Relaxed structures from a DFT study of these cases:
- W on Ga's site near the interface of amorphous Al2O3 on amorphous InGa3Zn2O8
- W on Ga's site with added H near the interface of amorphous Al2O3 on amorphous InGa3Zn2O8

They can include metastable forms and reference structures, such as a clean host or a free molecule. Learned potentials proposed many of the starting structures, and made any amorphous part.

A periodic cell (Al52Ga29HIn10O158WZn20, charge +4), relaxed in r2SCAN:
271
Lattice="11 0 0 0 11 0 0 0 25.3497" pbc="T T T"
O 7.902 9.4 0.218
Ga 8.342 3.897 0.291
O 0.328 9.944 0.317
In 2.553 3.913 0.439
Zn 7.587 0.343 0.643
Zn 3.668 0.68 0.702
O 5.607 7.19 0.655
Ga 5.566 5.24 0.949
Ga 9.622 9.124 0.929
Ga 3.469 7.342 1.026
O 8.982 5.472 1.091
O 5.879 3.21 1.21
O 3.712 5.468 1.2
In 0.009 6.215 1.217
O 1.553 7.752 1.236
O 9.006 2.81 1.647
O 3.046 2.299 1.671
Zn 10.947 2.921 1.712
O 0.424 1.045 1.818
O 3.325 10.135 1.772
Zn 1.481 9.717 1.938
O 6.305 0.349 2.12
O 9.03 10.576 2.135
O 0.808 4.521 2.312
O 9.883 7.794 2.301
Ga 6.037 2.069 2.606
Zn 8.318 6.377 2.711
O 6.038 5.507 2.786
O 3.982 7.83 2.79
O 7.287 7.997 3.037
Ga 10.313 0.412 3.164
Zn 8.684 3.569 3.341
Ga 5.666 7.277 3.329
Ga 2.801 1.967 3.431
In 7.319 10.015 3.403
Ga 3.883 9.896 3.489
O 0.383 9.849 3.623
O 4.635 2.503 3.839
Zn 4.751 4.532 3.807
Ga 10.7 8.099 3.922
O 7.219 2.371 4.028
O 0.953 6.753 3.971
Ga 1.286 4.843 4.056
O 2.832 0.334 4.193
O 9.949 1.856 4.323
O 8.734 5.205 4.253
Zn 2.818 7.167 4.285
O 5.474 9.845 4.396
O 1.748 2.966 4.521
O 3.139 5.234 4.665
O 8.604 10.659 4.96
O 3.043 8.903 5.071
O 5.3 7.248 5.169
Zn 1.61 10.229 5.163
Ga 8.283 1.477 5.314
Ga 5.519 2.402 5.514
O 5.855 4.241 5.576
O 9.985 7.998 5.586
Zn 10.668 2.942 5.814
O 0.533 4.691 5.812
Ga 4.767 8.889 5.951
In 7.742 5.012 6.09
O 6.671 1.204 6.331
Zn 4.764 5.839 6.291
In 2.454 3.794 6.438
Zn 10.731 6.344 6.409
O 8.731 2.911 6.566
O 4.047 2.393 6.684
In 9.012 9.466 6.652
O 0.527 10.196 6.745
O 4.601 10.447 7.028
O 7.003 9.041 7.175
O 9.097 5.897 7.328
O 0.936 2.412 7.354
Zn 1.518 0.572 7.59
O 6.267 5.923 7.619
O 1.128 7.023 7.6
Ga 6.385 10.758 7.582
O 3.605 5.067 7.673
O 4.207 8.002 7.747
Ga 0.717 8.73 7.922
O 8.596 0.17 8.032
Ga 4.402 1.795 8.366
In 7.899 2.212 8.493
Zn 2.828 6.722 8.456
O 9.936 8.904 8.634
Ga 3.835 9.712 8.617
In 6.162 7.738 8.738
O 3.05 0.655 8.799
Ga 5.31 4.765 8.805
O 6.06 1.156 8.869
Zn 9.178 4.957 8.891
O 2.034 9.319 9.03
Ga 0.331 2.577 9.105
O 7.091 4.08 9.293
O 9.636 3.145 9.476
O 5.518 9.675 9.524
O 0.177 0.741 9.588
O 4.412 3.231 9.555
Ga 9.516 10.769 9.649
O 1.514 3.827 9.8
O 4.851 6.218 9.914
Ga 9.347 7.846 10.119
O 10.048 6.161 10.227
O 7.59 7.283 10.277
Zn 1.871 10.97 10.28
O 8.198 0.891 10.549
Zn 6.274 0.064 10.712
Ga 3.019 3.2 10.72
O 2.199 6.771 10.703
Zn 7.463 5.371 10.784
In 0.65 5.263 11.11
O 9.706 9.445 11.082
O 3.047 9.845 11.309
O 2.475 1.624 11.461
Ga 3.906 6.159 11.464
In 9.153 2.404 11.64
Ga 2.272 8.326 11.815
O 3.387 4.462 12.036
O 10.964 3.367 12.099
O 8.2 4.236 12.11
O 5.419 0.837 12.345
O 5.962 5.99 12.296
O 6.161 9.082 12.25
Zn 3.655 0.137 12.587
O 10.437 0.781 12.569
Ga 1.104 1.585 12.733
Ga 10.414 9.893 12.74
H 6.02 5.118 12.805
O 3.631 7.443 12.829
O 0.722 8.47 12.908
W 6.638 7.658 13.075
O 0.56 5.658 13.156
O 8.353 7.767 13.216
O 1.907 0.045 13.525
Ga 6.228 1.832 13.606
O 6.022 3.691 13.649
O 8.105 2.016 13.723
Al 0.159 4.07 13.825
Zn 4.058 4.092 13.781
Al 7.895 4.099 13.841
O 1.403 2.798 14.026
Al 0.653 7.109 14.096
O 9.682 10.147 14.424
O 9.538 4.102 14.566
O 7.429 5.685 14.735
Al 3.685 7.513 14.667
O 5.78 7.705 14.725
Ga 9.345 0.982 14.811
O 4.237 5.759 14.946
O 3.401 9.297 15.025
O 2.06 6.819 15.076
O 10.335 7.349 15.183
Al 2.059 10.512 15.182
O 5.539 1.553 15.349
O 3.283 3.533 15.531
Al 5.831 5.909 15.723
Al 8.78 6.593 15.652
Al 1.51 2.546 15.815
O 0.791 4.351 15.775
Al 2.476 5.214 15.819
Al 10.033 9.043 15.824
O 10.566 1.98 15.863
O 2.358 1.012 16.045
O 8.111 0.421 16.144
O 8.397 8.326 16.13
O 0.703 9.704 16.052
Al 4.748 2.909 16.319
Al 6.356 0.4 16.404
Al 9.942 3.728 16.359
O 5.781 9.769 16.489
O 5.849 4.283 16.575
Al 4.097 9.284 16.683
O 8.237 3.01 16.866
O 9.057 5.32 16.864
O 4.111 7.57 16.9
Al 6.863 8.416 16.931
O 6.75 6.597 17.127
Al 7.445 4.513 17.347
Al 8.246 1.458 17.626
O 2.635 5.344 17.555
O 2.982 10.208 17.565
O 4.315 2.063 17.747
O 1.627 2.658 17.746
Al 1.202 9.661 17.816
Al 2.754 1.046 17.94
O 6.592 0.992 18.061
Al 2.972 6.988 18.149
O 10.416 3.558 18.189
O 1.536 7.989 18.225
O 10.366 9.198 18.26
Al 1.323 4.404 18.41
O 1.058 0.3 18.574
O 9.541 0.939 18.621
Al 0.088 1.909 18.59
O 0.252 5.799 18.599
O 7.043 8.614 18.631
Al 9.608 5.138 18.99
Al 7.388 6.851 19.027
Al 10.884 7.508 19.014
O 7.639 4.868 19.051
O 9.127 6.922 19.116
Al 5.218 1.62 19.265
Al 9.603 10.328 19.444
O 4.745 9.283 19.644
O 3.485 0.92 19.688
O 3.576 6.77 19.771
Al 6.457 9.804 19.865
O 2.016 4.276 20.095
O 6.072 6.45 20.135
O 6.125 2.908 20.181
O 0.631 1.966 20.274
O 8.128 10.238 20.326
Al 1.129 0.214 20.511
O 5.874 0.452 20.494
Al 6.233 4.689 20.587
O 2.16 9.738 20.572
O 9.928 4.756 20.689
O 0.289 7.516 20.741
Al 4.941 7.775 20.664
Al 3.823 10.427 20.672
Al 3.056 5.51 20.869
O 10.588 10.412 20.853
Al 1.463 3.063 21.301
O 4.49 4.608 21.389
O 6.432 8.752 21.405
Al 6.756 1.727 21.561
Al 0.175 5.847 21.6
Al 1.812 8.19 21.587
O 3.694 8.254 21.903
O 8.424 2.402 21.956
O 7.323 4.917 22.036
O 1.932 6.286 21.969
Al 7.805 9.684 22.007
Al 8.996 4.255 22.127
O 1.182 0.475 22.293
O 2.838 2.496 22.293
O 0.543 4.02 22.417
O 4.048 10.96 22.446
Al 4.283 3.426 22.694
Al 10.787 10.274 22.662
O 7.122 0.17 22.783
O 9.889 5.997 22.846
O 9.262 9.114 22.799
O 5.763 2.487 22.85
Al 2.649 0.868 23.077
O 0.961 8.899 23.08
O 5.139 6.45 23.277
Al 6.697 5.807 23.445
Al 4.303 7.929 23.511
Al 5.484 10.839 23.522
Al 8.84 1.786 23.582
Al 9.376 7.494 23.582
O 10.135 0.601 23.932
O 9.383 3.622 23.946
O 7.684 7.172 24.012
Al 0.15 4.011 24.098
O 5.519 9.156 24.083
O 4.173 3.546 24.451
O 2.224 0.58 24.726
O 2.995 8.032 24.669
Al 5.806 2.617 24.766
O 6.733 4.624 24.817
Al 1.179 8.438 24.822
O 5.209 0.892 24.9
O 7.63 1.98 24.877
O 1.026 5.223 24.991
O 10.399 7.74 25.004
O 0.643 2.655 25.129
Al 6.685 8.231 25.07
Al 0.535 0.801 25.293

A periodic cell (Al52Ga29HIn10O158WZn20, charge +4), relaxed in r2SCAN:
271
Lattice="11 0 0 0 11 0 0 0 25.3497" pbc="T T T"
O 7.907 9.429 0.21
Ga 8.292 3.936 0.265
O 0.313 9.956 0.306
In 2.516 3.92 0.428
O 5.5 7.149 0.38
Zn 7.688 0.419 0.658
Zn 3.643 0.69 0.716
Ga 5.517 5.25 0.927
Ga 9.623 9.132 0.922
O 8.914 5.523 1.031
Ga 3.423 7.349 1.008
O 5.898 3.264 1.19
O 3.665 5.479 1.175
In 10.975 6.226 1.221
O 1.531 7.771 1.2
O 9.011 2.836 1.579
O 3.044 2.323 1.655
Zn 10.942 2.911 1.75
O 3.31 10.114 1.73
O 0.426 1.037 1.847
O 6.316 0.38 2.038
Zn 1.457 9.751 1.953
O 9.064 10.611 2.098
O 0.77 4.54 2.309
O 9.865 7.807 2.293
Ga 6.034 2.083 2.586
Zn 8.283 6.387 2.702
O 5.971 5.545 2.756
O 3.988 7.838 2.751
O 7.206 8.018 2.877
Ga 10.318 0.399 3.233
Zn 8.707 3.54 3.316
In 7.334 10.032 3.303
Ga 2.779 1.968 3.415
Ga 5.638 7.287 3.378
Ga 3.87 9.89 3.452
O 0.408 9.846 3.663
O 4.622 2.47 3.821
Zn 4.752 4.49 3.807
O 7.253 2.372 3.936
O 1.001 6.788 3.899
Ga 10.714 8.097 3.914
Ga 1.285 4.88 4.049
O 2.806 0.321 4.145
O 8.648 5.193 4.203
O 9.934 1.881 4.322
Zn 2.834 7.212 4.329
O 5.503 9.916 4.3
O 1.766 3.018 4.48
O 3.16 5.275 4.672
O 8.648 10.642 4.861
O 3.173 8.93 5.074
O 5.305 7.292 5.208
Zn 1.7 10.186 5.247
Ga 8.194 1.442 5.276
O 9.873 7.927 5.491
Ga 5.38 2.307 5.565
O 5.769 4.152 5.584
Zn 10.557 3.008 5.847
O 0.489 4.73 5.773
Ga 4.988 9.053 5.899
In 7.659 4.954 6.052
O 6.555 1.05 6.166
Zn 4.667 5.815 6.232
In 2.386 3.782 6.442
O 8.631 2.86 6.516
Zn 10.658 6.359 6.468
In 8.847 9.357 6.537
O 3.893 2.295 6.702
O 0.719 10.115 6.853
O 6.807 8.979 6.97
O 4.579 10.288 7.236
O 0.886 2.487 7.336
O 9.02 5.805 7.265
O 1.139 7.139 7.467
O 6.107 5.905 7.57
Zn 1.437 0.641 7.659
O 3.531 5.07 7.67
Ga 6.392 10.743 7.723
O 8.406 0.117 7.921
Ga 0.638 8.734 8.109
Ga 4.259 1.716 8.413
O 9.769 8.88 8.414
In 7.845 2.254 8.471
Zn 2.648 6.617 8.507
O 3.997 8.01 8.602
In 6.106 7.7 8.699
O 5.989 1.281 8.752
Ga 5.227 4.668 8.763
O 2.964 0.471 8.907
Zn 8.829 5.147 9.004
Ga 0.232 2.651 9.092
Ga 4.017 9.788 9.113
O 7.012 4.06 9.216
O 0.054 0.787 9.287
O 9.558 3.275 9.421
O 4.257 3.191 9.536
O 5.931 9.787 9.516
Ga 9.454 10.786 9.483
O 1.198 9.113 9.817
O 1.522 3.695 9.912
O 7.674 7.066 9.886
O 10.175 6.255 10.026
Ga 9.312 7.853 9.96
O 5.145 5.909 10.173
Zn 1.574 0.008 10.44
O 8.226 0.981 10.425
O 2.204 6.519 10.526
Ga 3.044 3.141 10.904
Zn 6.989 5.434 10.867
O 9.407 9.487 10.852
In 0.511 5.154 11.036
O 3.364 9.766 10.991
Zn 6.598 10.921 10.989
Ga 2.153 8.331 11.285
Ga 3.832 6.094 11.402
In 8.973 2.528 11.549
O 2.616 1.516 11.59
O 0.191 0.156 12.002
O 10.793 3.279 12.007
O 8.12 4.385 12.009
O 3.559 4.423 12.172
O 5.589 0.96 12.365
O 6.339 6.609 12.422
O 6.658 9.348 12.378
Zn 3.944 10.988 12.419
Ga 10.334 9.581 12.488
O 3.468 7.453 12.597
O 0.775 8.295 12.66
O 8.967 7.998 12.842
Ga 1.424 1.084 12.97
O 0.527 5.428 13.113
W 7.229 7.911 13.205
O 8.236 1.569 13.482
Ga 6.391 1.896 13.693
Al 10.998 3.831 13.687
Al 7.906 4.601 13.731
O 2.507 10.826 13.738
Zn 4.575 4.541 13.831
Al 0.743 6.964 13.852
O 6.344 3.74 13.958
O 1.036 2.428 14.095
O 9.884 10.188 14.291
Al 3.586 7.48 14.359
O 9.402 3.942 14.508
O 7.888 6.225 14.471
Ga 9.229 0.848 14.853
O 4.758 6.256 14.866
O 2.139 6.565 14.895
O 6.49 8.505 14.948
H 5.582 8.916 14.913
O 10.565 7.326 15.076
O 3.737 9.013 15.121
O 3.42 3.809 15.35
O 5.512 1.629 15.392
Al 2.53 10.317 15.457
Al 10.317 9.037 15.585
Al 9.031 6.68 15.72
O 0.65 4.152 15.771
Al 2.205 5.038 15.801
Al 1.19 2.299 15.876
O 10.373 1.841 16.048
O 2.366 1.02 16.102
O 0.884 9.647 16.081
O 7.967 0.354 16.161
Al 4.673 3 16.308
Al 9.808 3.664 16.33
O 8.776 8.397 16.258
Al 6.199 0.443 16.485
Al 5.278 6.176 16.518
O 5.669 4.444 16.837
O 9.052 5.296 16.806
Al 7.113 8.59 16.791
O 5.724 9.814 16.829
O 8.113 3.02 16.856
O 6.872 6.702 17.115
Al 7.401 4.576 17.304
O 4.266 7.368 17.403
O 2.537 5.254 17.53
O 2.994 10.143 17.451
Al 8.198 1.453 17.608
Al 4.366 9.126 17.727
O 4.253 2.12 17.754
O 1.533 2.621 17.765
Al 1.199 9.612 17.873
Al 2.726 1.062 17.95
O 6.549 1.062 18.106
O 10.331 3.531 18.215
Al 2.861 6.794 18.346
O 1.574 7.934 18.279
O 10.465 9.181 18.447
Al 1.223 4.326 18.453
O 1.06 0.289 18.57
O 9.475 0.898 18.627
Al 0.004 1.866 18.599
O 0.224 5.775 18.6
O 7.133 8.68 18.576
O 7.647 4.851 19.026
Al 9.572 5.106 19.031
Al 7.402 6.92 18.971
O 9.128 6.9 19.143
Al 10.872 7.489 19.065
Al 5.181 1.614 19.27
O 4.725 9.282 19.489
Al 9.586 10.312 19.486
O 3.486 0.834 19.67
Al 6.472 9.801 19.834
O 3.535 6.721 19.955
O 1.96 4.272 20.137
O 6.08 6.431 20.05
O 6.102 2.889 20.189
O 0.583 1.956 20.273
O 8.112 10.249 20.363
Al 1.105 0.207 20.505
O 5.847 0.415 20.496
Al 6.264 4.667 20.518
O 2.099 9.711 20.507
O 9.931 4.739 20.723
Al 3.792 10.319 20.739
O 0.302 7.454 20.779
O 10.552 10.456 20.899
Al 3.012 5.443 20.999
Al 5.035 7.562 20.987
Al 1.403 3.031 21.327
O 4.493 4.571 21.41
O 6.401 8.773 21.357
Al 6.751 1.71 21.537
Al 1.788 8.197 21.596
Al 0.178 5.825 21.669
O 8.399 2.42 21.94
O 3.688 8.498 21.87
O 7.294 4.942 22.001
Al 7.78 9.696 22.023
Al 8.957 4.271 22.14
O 1.943 6.308 22.087
O 1.186 0.476 22.284
O 2.807 2.488 22.281
O 4.039 0.009 22.461
O 0.555 4.035 22.453
Al 4.276 3.362 22.67
Al 10.763 10.299 22.682
O 7.129 0.191 22.787
O 5.743 2.429 22.841
O 5.198 6.736 22.764
O 9.239 9.12 22.803
O 9.847 5.998 22.861
Al 2.629 0.877 23.095
O 0.94 8.923 23.074
Al 6.626 5.881 23.358
Al 4.292 8.087 23.502
Al 5.481 10.949 23.532
Al 8.812 1.8 23.565
Al 9.343 7.504 23.584
O 10.113 0.623 23.932
O 9.355 3.633 23.927
O 7.625 7.221 23.957
Al 0.114 4.01 24.125
O 5.529 9.252 24.078
O 4.154 3.597 24.411
O 2.973 8.033 24.625
O 2.195 0.589 24.734
O 6.645 4.678 24.721
Al 5.784 2.662 24.76
Al 1.154 8.452 24.814
O 5.151 0.965 24.907
O 7.598 2.021 24.851
O 0.986 5.235 24.994
O 10.376 7.752 24.992
O 0.623 2.658 25.14
Al 6.68 8.288 25.061
Al 0.515 0.811 25.321

A periodic cell (Al52Ga29HIn10O158WZn20, charge +2), relaxed in r2SCAN:
271
Lattice="11 0 0 0 11 0 0 0 25.3497" pbc="T T T"
O 7.873 9.389 0.207
Ga 8.352 3.916 0.258
O 0.3 9.928 0.285
In 2.529 3.913 0.439
Zn 7.549 0.327 0.643
Zn 3.635 0.69 0.688
O 5.604 7.202 0.674
Ga 5.551 5.239 0.941
Ga 9.599 9.115 0.913
Ga 3.462 7.352 0.976
O 8.98 5.485 1.102
O 5.826 3.214 1.188
O 3.697 5.479 1.158
In 0.014 6.213 1.236
O 1.543 7.751 1.194
O 9.039 2.834 1.591
O 3.016 2.295 1.67
Zn 10.976 2.878 1.717
O 3.314 10.111 1.721
O 0.403 0.998 1.797
Zn 1.459 9.737 1.904
O 9.02 10.575 2.105
O 6.303 0.368 2.16
O 0.829 4.486 2.311
O 9.897 7.812 2.308
Ga 6.085 2.113 2.599
Zn 8.331 6.413 2.721
O 6.042 5.514 2.769
O 3.968 7.814 2.753
O 7.294 8.014 3.022
Ga 10.297 0.383 3.182
Zn 8.765 3.682 3.259
Ga 5.668 7.296 3.289
Ga 2.849 1.984 3.442
Ga 3.888 9.865 3.429
In 7.332 10.027 3.428
O 0.416 9.848 3.619
O 4.671 2.541 3.833
O 7.331 2.503 3.9
Zn 4.811 4.572 3.874
O 0.952 6.715 3.88
Ga 10.732 8.093 3.936
Ga 1.294 4.81 4.067
O 2.909 0.331 4.162
Zn 2.807 7.123 4.225
O 10.038 1.907 4.278
O 8.778 5.264 4.262
O 5.466 9.715 4.346
O 1.8 2.958 4.552
O 3.153 5.224 4.694
O 8.752 10.697 4.861
O 3.005 8.864 5.003
O 5.288 7.174 5.134
Zn 1.657 10.274 5.145
Ga 8.33 1.538 5.176
Ga 5.486 2.408 5.531
O 5.897 4.22 5.618
O 10.089 8.049 5.627
O 0.568 4.711 5.824
O 6.632 1.03 5.896
Zn 10.685 2.957 5.861
Ga 4.68 8.78 5.891
In 7.82 4.97 6.124
Zn 4.815 5.836 6.378
O 8.718 2.89 6.491
In 2.51 3.828 6.47
Zn 10.768 6.36 6.504
O 4.064 2.367 6.731
In 9.206 9.608 6.669
O 0.728 10.226 6.796
O 4.6 10.318 6.973
O 7.181 9.165 7.217
Ga 6.373 10.805 7.274
O 1.011 2.486 7.379
O 9.164 5.841 7.368
O 6.346 5.93 7.622
O 1.255 7.058 7.566
Zn 1.588 0.66 7.681
O 4.25 7.896 7.707
O 3.702 5.031 7.783
O 9.041 0.337 7.906
Ga 0.849 8.753 7.97
Ga 4.531 1.779 8.422
O 6.222 1.133 8.535
In 8.082 2.204 8.523
Zn 2.863 6.659 8.549
O 10.091 8.968 8.622
Ga 3.88 9.618 8.587
In 6.311 7.77 8.659
O 3.204 0.592 8.814
Ga 5.505 4.704 8.867
Ga 0.433 2.722 9.139
Zn 8.999 5.184 9.114
O 7.238 4.033 9.218
O 2.122 9.279 9.182
O 9.786 3.364 9.457
O 0.43 0.872 9.626
O 4.565 3.166 9.637
Ga 9.743 10.925 9.628
O 5.361 9.405 9.681
O 1.684 3.891 9.858
O 7.836 7.347 10.044
O 5.294 6.037 10.158
Ga 9.554 7.994 10.162
Zn 2.086 0.008 10.332
O 10.283 6.323 10.252
O 8.489 1.105 10.374
O 2.497 6.792 10.667
Ga 3.168 3.248 10.794
In 0.821 5.342 11.127
Zn 7.18 5.812 11.118
O 10.05 9.62 11.056
O 2.461 1.697 11.547
In 9.077 2.654 11.549
O 3.187 9.884 11.523
Zn 5.37 9.864 11.533
Ga 4.202 6.252 11.656
Ga 2.348 8.308 11.83
O 10.949 3.47 12.094
O 3.484 4.547 12.07
O 8.116 4.462 12.089
O 5.165 0.745 12.402
O 5.962 6.762 12.488
Ga 0.931 1.801 12.62
O 10.284 0.971 12.693
O 8.345 8.047 12.826
Ga 10.727 10.082 12.762
Zn 3.377 0.321 12.857
O 0.779 8.424 12.88
O 3.51 7.439 12.997
O 0.638 5.665 13.178
W 6.586 8.281 13.371
Ga 6.163 1.805 13.462
H 9.062 7.859 13.46
O 1.525 10.985 13.512
O 8.03 2.074 13.611
O 5.977 3.632 13.654
Zn 4.108 4.117 13.81
Al 7.777 4.146 13.795
Al 0.136 4.125 13.887
O 1.395 2.835 14.001
Al 0.689 7.116 14.108
O 6.698 9.984 14.087
O 9.707 10.12 14.325
Ga 9.353 1.008 14.615
O 9.471 4.1 14.556
O 7.415 5.672 14.769
Al 3.637 7.53 14.839
O 5.671 7.707 14.944
O 4.161 5.739 15.022
O 10.166 7.342 14.961
O 3.316 9.368 15.06
O 5.552 1.422 15.249
O 1.987 6.832 15.217
Al 1.9 10.477 15.199
O 3.284 3.463 15.536
Al 6.473 10.948 15.57
Al 5.819 5.844 15.67
Al 8.726 6.499 15.711
Al 9.909 9.044 15.729
O 10.528 1.974 15.785
Al 1.479 2.542 15.783
O 0.777 4.346 15.76
Al 2.481 5.168 15.83
O 8.124 0.358 16.02
O 2.289 0.985 15.981
O 8.319 8.256 16.119
O 0.581 9.633 16.074
Al 4.779 2.756 16.244
Al 9.818 3.606 16.36
O 5.82 4.192 16.518
O 5.718 9.757 16.578
Al 4.03 9.365 16.747
O 8.134 2.884 16.94
O 8.998 5.222 16.903
O 3.985 7.634 16.896
Al 6.713 8.31 16.886
O 6.683 6.5 17.151
Al 7.361 4.413 17.379
Al 8.034 1.25 17.58
O 2.595 5.317 17.568
O 2.845 10.221 17.586
O 4.328 1.976 17.708
O 1.586 2.622 17.723
Al 1.094 9.638 17.845
Al 2.704 1.047 17.934
Al 2.885 6.98 18.13
O 10.378 3.522 18.169
O 1.454 7.97 18.242
O 6.578 0.625 18.328
O 10.301 9.165 18.323
Al 1.271 4.374 18.39
O 9.46 0.9 18.531
O 0.966 0.288 18.58
Al 10.999 1.872 18.574
O 0.198 5.772 18.593
O 6.992 8.57 18.583
Al 9.557 5.092 18.974
Al 7.334 6.838 19.013
Al 10.815 7.482 19.028
O 7.579 4.818 19.074
O 9.072 6.872 19.107
Al 5.196 1.552 19.242
Al 9.554 10.347 19.435
O 4.707 9.353 19.543
Al 6.43 10.002 19.6
O 3.4 0.946 19.683
O 3.546 6.789 19.73
O 1.986 4.277 20.078
O 6.023 6.436 20.123
O 6.077 2.875 20.162
O 0.573 1.972 20.259
O 8.065 10.287 20.292
Al 1.1 0.218 20.502
O 5.698 0.442 20.622
Al 6.2 4.671 20.557
Al 4.946 7.849 20.565
O 2.149 9.755 20.584
O 9.896 4.726 20.681
O 0.246 7.5 20.744
Al 3.839 10.473 20.673
Al 3.043 5.525 20.834
O 10.544 10.425 20.843
Al 1.434 3.061 21.275
O 6.363 8.769 21.332
O 4.458 4.603 21.378
Al 6.688 1.721 21.557
Al 0.152 5.829 21.593
Al 1.793 8.193 21.557
O 3.691 8.236 21.848
O 8.366 2.392 21.945
O 1.915 6.288 21.945
Al 7.716 9.678 21.928
O 7.281 4.906 22.023
Al 8.949 4.236 22.11
O 1.122 0.483 22.292
O 2.802 2.484 22.278
O 0.54 4.028 22.409
O 3.978 10.932 22.492
Al 10.726 10.264 22.638
Al 4.24 3.423 22.683
O 9.19 9.108 22.747
O 7.101 0.17 22.788
O 9.856 5.992 22.828
O 5.725 2.493 22.857
Al 2.592 0.862 23.075
O 0.914 8.892 23.053
Al 6.662 5.795 23.432
O 5.09 6.413 23.35
Al 9.34 7.499 23.548
Al 4.283 7.921 23.458
Al 5.45 10.827 23.512
Al 8.766 1.741 23.561
O 10.081 0.581 23.924
O 9.356 3.608 23.917
O 7.653 7.159 23.991
Al 0.124 3.993 24.084
O 5.498 9.139 24.057
O 4.131 3.524 24.443
O 2.972 8.038 24.62
O 2.185 0.574 24.725
Al 5.774 2.605 24.762
O 6.73 4.626 24.815
Al 1.148 8.43 24.79
O 5.197 0.871 24.907
O 7.593 1.972 24.879
O 0.988 5.207 24.991
O 10.361 7.734 24.982
Al 6.662 8.222 25.046
O 0.619 2.637 25.108
Al 0.49 0.785 25.274
